Relaxed structures from a DFT study of (benzene)(1,3-cyclohexadiene)ruthenium adsorbed on bare Ru(0001)

They can include metastable forms and reference structures, such as a clean host or a free molecule. Learned potentials proposed many of the starting structures, and made any amorphous part.

A slab (C12H14Ru65), relaxed in r2SCAN+rVV10 with the first 32 atoms held:
91
Lattice="10.788 0 0 -5.394 9.3427 0 0 0 27" pbc="T T F"
Ru 0 1.557 5
Ru 2.697 1.557 5
Ru 5.394 1.557 5
Ru 8.091 1.557 5
Ru -1.349 3.893 5
Ru 1.349 3.893 5
Ru 4.045 3.893 5
Ru 6.743 3.893 5
Ru -2.697 6.229 5
Ru 0 6.229 5
Ru 2.697 6.229 5
Ru 5.394 6.229 5
Ru -4.045 8.564 5
Ru -1.349 8.564 5
Ru 1.349 8.564 5
Ru 4.045 8.564 5
Ru 1.349 0.779 7.126
Ru 4.045 0.779 7.126
Ru 6.743 0.779 7.126
Ru 9.44 0.779 7.126
Ru 0 3.114 7.126
Ru 2.697 3.114 7.126
Ru 5.394 3.114 7.126
Ru 8.091 3.114 7.126
Ru -1.349 5.45 7.126
Ru 1.349 5.45 7.126
Ru 4.045 5.45 7.126
Ru 6.743 5.45 7.126
Ru -2.697 7.786 7.126
Ru 0 7.786 7.126
Ru 2.697 7.786 7.126
Ru 5.394 7.786 7.126
Ru 2.698 1.55 9.244
Ru 5.394 1.559 9.241
Ru 8.093 1.551 9.233
Ru -1.345 3.881 9.238
Ru 1.358 3.889 9.244
Ru 6.753 3.887 9.24
Ru -2.701 6.227 9.239
Ru 0.019 6.23 9.235
Ru 5.402 6.222 9.237
Ru -4.044 8.567 9.239
Ru 1.353 8.559 9.237
Ru 4.05 8.559 9.247
Ru 0.008 1.552 9.255
Ru 4.072 3.886 9.256
Ru 2.703 6.223 9.252
Ru -1.349 8.557 9.255
Ru 1.333 0.793 11.292
Ru 4.015 0.775 11.324
Ru 6.751 0.771 11.323
Ru 9.452 0.785 11.285
Ru 0.013 3.083 11.284
Ru 2.652 3.136 11.281
Ru 8.128 3.098 11.32
Ru -1.326 5.419 11.308
Ru 1.375 5.458 11.283
Ru 4.02 5.476 11.288
Ru -2.709 7.791 11.33
Ru 0.034 7.768 11.276
Ru 2.7 7.766 11.289
Ru 5.359 7.803 11.281
Ru 5.384 3.138 11.426
Ru 6.74 5.501 11.355
C 5.15 1.584 13.148
H -0.987 5.695 13.066
H -2.934 7.571 13.128
H 4.265 0.855 13.228
C -3.2 6.394 13.234
C 6.461 1.011 13.441
Ru 7.096 4.078 13.548
C -2.062 5.497 13.482
H 3.849 3.286 13.596
C 4.864 2.902 13.694
H 1.058 9.332 13.832
H 5.574 6.466 14.062
C 7.366 1.939 14.188
H 8.383 1.587 14.334
C 6.582 6.106 14.271
C -2.035 4.773 14.72
H -1.215 4.065 14.835
C 5.554 3.341 14.888
C 6.783 2.74 15.223
H 5.055 4.027 15.561
C 7.014 6.259 15.717
C -2.448 5.527 15.967
H -3.688 7.326 15.962
H 7.284 2.967 16.154
H -1.65 6.233 16.229
H 6.228 5.866 16.368
H -2.529 4.842 16.813

A slab (C12H14Ru65), relaxed in r2SCAN+rVV10 with the first 32 atoms held:
91
Lattice="10.788 0 0 -5.394 9.3427 0 0 0 27" pbc="T T F"
Ru 0 1.557 5
Ru 2.697 1.557 5
Ru 5.394 1.557 5
Ru 8.091 1.557 5
Ru -1.349 3.893 5
Ru 1.349 3.893 5
Ru 4.045 3.893 5
Ru 6.743 3.893 5
Ru -2.697 6.229 5
Ru 0 6.229 5
Ru 2.697 6.229 5
Ru 5.394 6.229 5
Ru -4.045 8.564 5
Ru -1.349 8.564 5
Ru 1.349 8.564 5
Ru 4.045 8.564 5
Ru 1.349 0.779 7.126
Ru 4.045 0.779 7.126
Ru 6.743 0.779 7.126
Ru 9.44 0.779 7.126
Ru 0 3.114 7.126
Ru 2.697 3.114 7.126
Ru 5.394 3.114 7.126
Ru 8.091 3.114 7.126
Ru -1.349 5.45 7.126
Ru 1.349 5.45 7.126
Ru 4.045 5.45 7.126
Ru 6.743 5.45 7.126
Ru -2.697 7.786 7.126
Ru 0 7.786 7.126
Ru 2.697 7.786 7.126
Ru 5.394 7.786 7.126
Ru 0.015 1.547 9.248
Ru 2.7 1.555 9.237
Ru 5.404 1.555 9.243
Ru 1.364 3.885 9.249
Ru 4.058 3.891 9.246
Ru 2.706 6.222 9.237
Ru -4.038 8.556 9.245
Ru -1.342 8.558 9.243
Ru 1.355 8.561 9.239
Ru 4.057 8.56 9.237
Ru 8.101 1.548 9.255
Ru -1.337 3.886 9.256
Ru 6.754 3.889 9.256
Ru -2.688 6.221 9.257
Ru 0.013 6.226 9.254
Ru 5.399 6.226 9.252
Ru 4.063 0.768 11.302
Ru 6.777 0.767 11.287
Ru 9.415 0.774 11.287
Ru -0.03 3.131 11.289
Ru 5.44 3.141 11.294
Ru 8.099 3.101 11.296
Ru -1.333 5.451 11.296
Ru 1.341 5.475 11.286
Ru 4.063 5.485 11.287
Ru 6.741 5.45 11.299
Ru -2.7 7.734 11.292
Ru 0.025 7.763 11.287
Ru 2.697 7.786 11.299
Ru 5.372 7.754 11.288
Ru 1.329 0.755 11.363
Ru 2.708 3.146 11.351
C 2.482 0.224 13.462
C 3.78 0.894 13.491
C 3.789 2.352 13.455
C 1.238 0.977 13.592
H 4.733 2.862 13.649
C 2.556 3.122 13.584
H -2.936 8.497 13.669
H 4.67 0.348 13.786
H 0.344 0.448 13.898
C 1.329 2.4 13.872
H 2.627 4.161 13.884
H 0.414 2.962 14.052
Ru 2.626 1.611 15.335
H 4.299 3.386 16.73
H -3.594 8.678 16.759
C 3.728 2.483 16.936
C 2.352 0.253 16.951
H 5.443 1.23 17.146
C 2.322 2.65 17.144
H 0.488 1.447 17.166
C 1.572 1.437 17.151
H 1.828 3.615 17.151
H -1.16 8.615 17.191
C 3.673 0.078 17.672
C 4.486 1.384 17.651
H 4.729 1.711 18.671
H -1.906 9.091 18.702

A slab (C12H14Ru65), relaxed in r2SCAN+rVV10 with the first 32 atoms held:
91
Lattice="10.788 0 0 -5.394 9.3427 0 0 0 27" pbc="T T F"
Ru 0 1.557 5
Ru 2.697 1.557 5
Ru 5.394 1.557 5
Ru 8.091 1.557 5
Ru -1.349 3.893 5
Ru 1.349 3.893 5
Ru 4.045 3.893 5
Ru 6.743 3.893 5
Ru -2.697 6.229 5
Ru 0 6.229 5
Ru 2.697 6.229 5
Ru 5.394 6.229 5
Ru -4.045 8.564 5
Ru -1.349 8.564 5
Ru 1.349 8.564 5
Ru 4.045 8.564 5
Ru 1.349 0.779 7.126
Ru 4.045 0.779 7.126
Ru 6.743 0.779 7.126
Ru 9.44 0.779 7.126
Ru 0 3.114 7.126
Ru 2.697 3.114 7.126
Ru 5.394 3.114 7.126
Ru 8.091 3.114 7.126
Ru -1.349 5.45 7.126
Ru 1.349 5.45 7.126
Ru 4.045 5.45 7.126
Ru 6.743 5.45 7.126
Ru -2.697 7.786 7.126
Ru 0 7.786 7.126
Ru 2.697 7.786 7.126
Ru 5.394 7.786 7.126
Ru 0.007 1.546 9.247
Ru 2.696 1.549 9.246
Ru 5.393 1.564 9.245
Ru -1.337 3.898 9.235
Ru 1.336 3.888 9.244
Ru 4.064 3.876 9.238
Ru 6.748 3.889 9.233
Ru -2.696 6.222 9.245
Ru 0.021 6.237 9.224
Ru 2.705 6.221 9.24
Ru -1.35 8.543 9.241
Ru -4.04 8.563 9.248
Ru 1.35 8.562 9.245
Ru 4.055 8.56 9.246
Ru 8.094 1.55 9.252
Ru 5.404 6.21 9.254
Ru 4.033 0.718 11.329
Ru 6.758 0.74 11.289
Ru 9.449 0.744 11.284
Ru 1.32 0.762 11.295
Ru 0.007 3.088 11.274
Ru 2.665 3.146 11.31
Ru 8.084 3.1 11.282
Ru 1.371 5.449 11.297
Ru 6.738 5.405 11.313
Ru 4.013 5.489 11.277
Ru -2.716 7.796 11.282
Ru 0.01 7.792 11.304
Ru 2.713 7.787 11.284
Ru 5.387 7.795 11.289
Ru -1.395 5.452 11.395
Ru 5.345 3.079 11.48
H 0.008 6.207 12.345
H 3.973 0.975 13.201
C 4.708 1.869 13.203
H 2.929 3.171 13.24
C 4.073 3.169 13.2
C -2.049 4.991 13.289
H -0.982 3.033 13.389
Ru 6.967 3.762 13.714
H -3.442 6.587 13.738
C -1.637 3.751 13.896
H 4.352 5.223 13.946
C 4.724 4.204 14.023
H 6.358 0.732 14.096
C 5.839 1.686 14.106
C -2.942 5.713 14.161
C 5.965 2.522 15.242
C 8.608 3.438 15.164
C 5.39 3.817 15.218
H 8.766 2.416 15.503
C -2.607 5.847 15.634
H -1.754 6.529 15.736
H 5.51 4.499 16.05
H 6.53 2.193 16.103
C -2.289 4.48 16.246
H -3.441 6.325 16.153
H -1.348 4.505 16.81
H 7.729 4.184 16.966

A slab (C12H14Ru65), relaxed in rev-vdW-DF2 with the first 32 atoms held:
91
Lattice="10.8452 0 0 -5.4226 9.3922 0 0 0 27.1431" pbc="T T F"
Ru 0 1.565 5.026
Ru 2.711 1.565 5.026
Ru 5.423 1.565 5.026
Ru 8.134 1.565 5.026
Ru -1.356 3.914 5.026
Ru 1.356 3.914 5.026
Ru 4.066 3.914 5.026
Ru 6.779 3.914 5.026
Ru -2.711 6.262 5.026
Ru 0 6.262 5.026
Ru 2.711 6.262 5.026
Ru 5.423 6.262 5.026
Ru -4.066 8.609 5.026
Ru -1.356 8.609 5.026
Ru 1.356 8.609 5.026
Ru 4.066 8.609 5.026
Ru 1.356 0.783 7.164
Ru 4.066 0.783 7.164
Ru 6.779 0.783 7.164
Ru 9.49 0.783 7.164
Ru 0 3.131 7.164
Ru 2.711 3.131 7.164
Ru 5.423 3.131 7.164
Ru 8.134 3.131 7.164
Ru -1.356 5.479 7.164
Ru 1.356 5.479 7.164
Ru 4.066 5.479 7.164
Ru 6.779 5.479 7.164
Ru -2.711 7.827 7.164
Ru 0 7.827 7.164
Ru 2.711 7.827 7.164
Ru 5.423 7.827 7.164
Ru 0.005 1.562 9.301
Ru 2.711 1.56 9.291
Ru 5.426 1.57 9.294
Ru 8.132 1.56 9.28
Ru -1.354 3.904 9.286
Ru 1.364 3.909 9.293
Ru 4.097 3.908 9.308
Ru 6.787 3.91 9.287
Ru -2.714 6.262 9.286
Ru 0.017 6.265 9.281
Ru 2.715 6.258 9.299
Ru 5.427 6.258 9.283
Ru -4.068 8.614 9.287
Ru -1.356 8.6 9.301
Ru 1.356 8.606 9.285
Ru 4.071 8.607 9.293
Ru 9.495 0.789 11.346
Ru 0.007 3.1 11.346
Ru 2.668 3.159 11.346
Ru 1.379 5.486 11.342
Ru 0.035 7.813 11.339
Ru 2.714 7.814 11.349
Ru 5.386 7.845 11.342
Ru 1.335 0.797 11.352
Ru 4.034 0.767 11.377
Ru 6.786 0.783 11.4
Ru 8.173 3.114 11.376
Ru -1.332 5.445 11.371
Ru 4.04 5.512 11.351
Ru 6.768 5.537 11.395
Ru -2.728 7.828 11.39
Ru 5.392 3.152 11.516
H -0.94 5.807 13.125
C 5.1 1.585 13.22
H -2.925 7.636 13.2
H 4.247 0.802 13.284
C -3.166 6.451 13.32
C 6.436 1.08 13.532
C -2.017 5.557 13.536
H 3.648 3.169 13.625
Ru 7.17 4.14 13.579
C 4.716 2.904 13.678
H 6.477 0.043 13.902
H 5.667 6.535 14.167
C 7.288 2.034 14.309
C 6.682 6.161 14.362
H 8.29 1.672 14.556
C 5.439 3.509 14.784
H -1.172 4.066 14.849
C -1.996 4.786 14.758
C 6.64 2.911 15.25
H 4.924 4.26 15.385
C 7.121 6.249 15.814
C -2.382 5.527 16.026
H -3.657 7.313 16.112
H 7.072 3.18 16.214
H -1.58 6.245 16.277
H 6.337 5.81 16.452
H -2.434 4.83 16.876

A slab (C12H14Ru65), relaxed in vdW-DF2 with the first 32 atoms held:
91
Lattice="11.1785 0 0 -5.5893 9.6809 0 0 0 27.9774" pbc="T T F"
Ru 0 1.613 5.181
Ru 2.795 1.613 5.181
Ru 5.589 1.613 5.181
Ru 8.384 1.613 5.181
Ru -1.398 4.034 5.181
Ru 1.398 4.034 5.181
Ru 4.191 4.034 5.181
Ru 6.987 4.034 5.181
Ru -2.795 6.455 5.181
Ru 0 6.455 5.181
Ru 2.795 6.455 5.181
Ru 5.589 6.455 5.181
Ru -4.191 8.874 5.181
Ru -1.398 8.874 5.181
Ru 1.398 8.874 5.181
Ru 4.191 8.874 5.181
Ru 1.398 0.807 7.384
Ru 4.191 0.807 7.384
Ru 6.987 0.807 7.384
Ru 9.782 0.807 7.384
Ru 0 3.227 7.384
Ru 2.795 3.227 7.384
Ru 5.589 3.227 7.384
Ru 8.384 3.227 7.384
Ru -1.398 5.647 7.384
Ru 1.398 5.647 7.384
Ru 4.191 5.647 7.384
Ru 6.987 5.647 7.384
Ru -2.795 8.068 7.384
Ru 0 8.068 7.384
Ru 2.795 8.068 7.384
Ru 5.589 8.068 7.384
Ru -0.005 1.613 9.574
Ru 2.799 1.609 9.569
Ru 5.6 1.626 9.592
Ru 8.391 1.595 9.562
Ru -1.402 4.029 9.578
Ru 1.4 4.029 9.579
Ru 4.22 4.028 9.592
Ru 6.99 4.027 9.613
Ru -2.806 6.444 9.592
Ru 5.59 6.448 9.563
Ru 0.009 6.458 9.572
Ru 2.798 6.455 9.579
Ru -4.192 8.87 9.569
Ru -1.393 8.868 9.571
Ru 1.4 8.872 9.585
Ru 4.205 8.876 9.577
Ru 1.389 0.816 11.69
Ru 4.153 0.784 11.693
Ru 7.017 0.787 11.738
Ru 9.804 0.816 11.699
Ru 0.029 3.209 11.691
Ru 2.76 3.25 11.674
Ru 1.43 5.649 11.688
Ru -1.423 5.675 11.741
Ru 4.167 5.673 11.692
Ru -0.001 8.039 11.672
Ru 5.602 8.044 11.705
Ru -2.808 8.101 11.688
Ru 2.812 8.063 11.691
Ru 5.55 3.239 11.829
Ru 8.485 3.177 11.788
Ru 6.985 5.76 11.764
H -0.84 6.176 13.838
H 4.166 1.203 13.877
Ru 8.143 4.284 13.89
C 5.147 1.676 14.015
H 0.59 9.44 14.193
C 6.283 0.832 14.287
C 5.182 3.053 14.331
H 4.259 3.617 14.341
C -1.554 5.81 14.585
H -2.571 7.749 14.713
H -0.465 3.977 14.871
C 7.386 1.358 14.955
C 6.321 3.598 15.039
H 8.2 0.701 15.236
C -1.28 4.584 15.262
C -2.353 6.839 15.263
C 7.404 2.715 15.402
H 6.143 4.502 15.614
H 8.02 2.925 16.259
C -2.825 6.676 16.519
C -1.404 4.571 16.787
H -3.434 7.454 16.968
H -1.456 3.552 17.181
H -0.461 4.987 17.171
C -2.574 5.428 17.339
H 7.679 4.835 17.385
H -2.365 5.704 18.377

A slab (C12H14Ru65), relaxed in rev-vdW-DF2 with the first 32 atoms held:
91
Lattice="10.8452 0 0 -5.4226 9.3922 0 0 0 27.1431" pbc="T T F"
Ru 0 1.565 5.026
Ru 2.711 1.565 5.026
Ru 5.423 1.565 5.026
Ru 8.134 1.565 5.026
Ru -1.356 3.914 5.026
Ru 1.356 3.914 5.026
Ru 4.066 3.914 5.026
Ru 6.779 3.914 5.026
Ru -2.711 6.262 5.026
Ru 0 6.262 5.026
Ru 2.711 6.262 5.026
Ru 5.423 6.262 5.026
Ru -4.066 8.609 5.026
Ru -1.356 8.609 5.026
Ru 1.356 8.609 5.026
Ru 4.066 8.609 5.026
Ru 1.356 0.783 7.164
Ru 4.066 0.783 7.164
Ru 6.779 0.783 7.164
Ru 9.49 0.783 7.164
Ru 0 3.131 7.164
Ru 2.711 3.131 7.164
Ru 5.423 3.131 7.164
Ru 8.134 3.131 7.164
Ru -1.356 5.479 7.164
Ru 1.356 5.479 7.164
Ru 4.066 5.479 7.164
Ru 6.779 5.479 7.164
Ru -2.711 7.827 7.164
Ru 0 7.827 7.164
Ru 2.711 7.827 7.164
Ru 5.423 7.827 7.164
Ru 0.007 1.556 9.294
Ru 2.71 1.559 9.295
Ru 5.422 1.573 9.294
Ru 8.136 1.56 9.299
Ru -1.345 3.919 9.285
Ru 1.343 3.909 9.291
Ru 4.085 3.898 9.287
Ru 6.783 3.909 9.28
Ru 5.432 6.245 9.301
Ru -2.711 6.256 9.293
Ru 0.019 6.269 9.274
Ru 2.719 6.255 9.288
Ru -4.061 8.609 9.296
Ru -1.358 8.59 9.29
Ru 1.356 8.609 9.293
Ru 4.076 8.606 9.293
Ru 6.796 0.742 11.349
Ru 9.499 0.752 11.345
Ru 0.01 3.103 11.336
Ru 8.125 3.116 11.343
Ru 4.034 5.521 11.337
Ru -2.73 7.84 11.345
Ru 2.726 7.829 11.345
Ru 5.416 7.835 11.35
Ru 4.058 0.723 11.388
Ru 1.329 0.768 11.357
Ru 2.679 3.165 11.371
Ru 6.771 5.433 11.374
Ru 1.379 5.477 11.359
Ru 0.01 7.836 11.366
Ru 5.378 3.097 11.541
Ru -1.405 5.48 11.456
H 0.009 6.241 12.413
H 4.002 0.988 13.28
C 4.737 1.89 13.272
H 2.944 3.192 13.315
C 4.095 3.193 13.267
C -2.063 5.03 13.362
H -0.989 3.067 13.474
Ru 7.001 3.797 13.777
H -3.466 6.635 13.796
C -1.652 3.79 13.979
H 4.369 5.261 14.007
C 4.747 4.236 14.088
H 6.409 0.761 14.162
C 5.879 1.718 14.172
C -2.96 5.761 14.229
C 6.002 2.557 15.313
C 8.643 3.484 15.251
C 5.42 3.855 15.287
H 8.802 2.456 15.6
C -2.633 5.902 15.707
H -1.775 6.592 15.812
H 5.532 4.542 16.125
H 6.566 2.225 16.184
H -3.477 6.386 16.223
C -2.317 4.535 16.329
H -1.371 4.562 16.901
H 7.752 4.241 17.056

A slab (C12H14Ru65), relaxed in vdW-DF2 with the first 32 atoms held:
91
Lattice="11.1785 0 0 -5.5893 9.6809 0 0 0 27.9774" pbc="T T F"
Ru 0 1.613 5.181
Ru 2.795 1.613 5.181
Ru 5.589 1.613 5.181
Ru 8.384 1.613 5.181
Ru -1.398 4.034 5.181
Ru 1.398 4.034 5.181
Ru 4.191 4.034 5.181
Ru 6.987 4.034 5.181
Ru -2.795 6.455 5.181
Ru 0 6.455 5.181
Ru 2.795 6.455 5.181
Ru 5.589 6.455 5.181
Ru -4.191 8.874 5.181
Ru -1.398 8.874 5.181
Ru 1.398 8.874 5.181
Ru 4.191 8.874 5.181
Ru 1.398 0.807 7.384
Ru 4.191 0.807 7.384
Ru 6.987 0.807 7.384
Ru 9.782 0.807 7.384
Ru 0 3.227 7.384
Ru 2.795 3.227 7.384
Ru 5.589 3.227 7.384
Ru 8.384 3.227 7.384
Ru -1.398 5.647 7.384
Ru 1.398 5.647 7.384
Ru 4.191 5.647 7.384
Ru 6.987 5.647 7.384
Ru -2.795 8.068 7.384
Ru 0 8.068 7.384
Ru 2.795 8.068 7.384
Ru 5.589 8.068 7.384
Ru 0.003 1.603 9.575
Ru 2.799 1.611 9.571
Ru 5.593 1.635 9.582
Ru 8.385 1.615 9.579
Ru -1.391 4.043 9.571
Ru 1.388 4.029 9.579
Ru 4.23 4.015 9.588
Ru 6.978 4.023 9.571
Ru -2.79 6.446 9.577
Ru 5.599 6.438 9.582
Ru 0.018 6.464 9.555
Ru 2.8 6.453 9.574
Ru -4.192 8.876 9.576
Ru -1.4 8.861 9.585
Ru 1.401 8.87 9.575
Ru 4.202 8.872 9.577
Ru 1.382 0.807 11.698
Ru 4.194 0.754 11.697
Ru 7.005 0.766 11.688
Ru 9.793 0.788 11.692
Ru 0.001 3.181 11.677
Ru 8.376 3.227 11.707
Ru 2.742 3.27 11.674
Ru 1.453 5.632 11.709
Ru 6.977 5.599 11.718
Ru 4.161 5.681 11.684
Ru -2.82 8.087 11.682
Ru 0.012 8.116 11.714
Ru 2.813 8.075 11.691
Ru 5.582 8.078 11.694
Ru -1.435 5.655 11.824
Ru 5.523 3.211 12.093
H 0.076 6.474 12.697
H 4.246 1.181 13.823
C -1.938 5.354 13.847
H 3.32 3.482 13.939
C 4.948 2.019 13.978
C 4.4 3.347 14.06
H -0.806 3.469 14.121
H -3.433 6.915 14.112
Ru 7.505 4.056 14.259
C -1.463 4.202 14.58
C -2.893 6.12 14.62
H 6.566 0.718 14.685
C 6.119 1.702 14.775
C 5.069 4.316 14.921
H 4.679 5.326 14.958
C 6.522 2.555 15.81
C 5.967 3.878 15.917
C -1.978 3.985 15.881
C -2.664 6.402 16.105
H -1.917 7.202 16.195
H 9.406 3.015 16.327
H -3.585 6.797 16.544
H 7.216 2.198 16.556
H 6.202 4.507 16.764
C -2.196 5.129 16.856
H -1.256 5.315 17.392
H 8.259 4.836 17.623
